Relaxed crystal structures

Bi3AlO6 (Cmc21), relaxed in r2SCAN:
{"group": "Cmc2_1", "cell": {"a": 9.379, "b": 11.699, "c": 5.453}, "sites": [["Bi", "4a", 0, 0.1037, 0], ["Bi", "8b", 0.1919, 0.3851, -0.0128], ["Al", "4a", 0, 0.3031, 0.5456], ["O", "4a", 0, 0.2757, 0.2301], ["O", "4a", 0, 0.4387, 0.6906], ["O", "8b", 0.1574, 0.246, 0.6874], ["O", "8b", 0.1538, 0.028, 0.2507]]}

Sn3WO6 (R-3), relaxed in r2SCAN:
{"group": "R-3", "cell": {"a": 9.554, "c": 11.235}, "sites": [["W", "3a", 0, 0, 0], ["W", "3b", 0, 0, 0.5], ["Sn", "18f", 0.2508, 1.0052, 0.2467], ["O", "18f", 0.0895, -0.101, 0.1002], ["O", "18f", 0.0739, 0.8846, 0.3994]]}
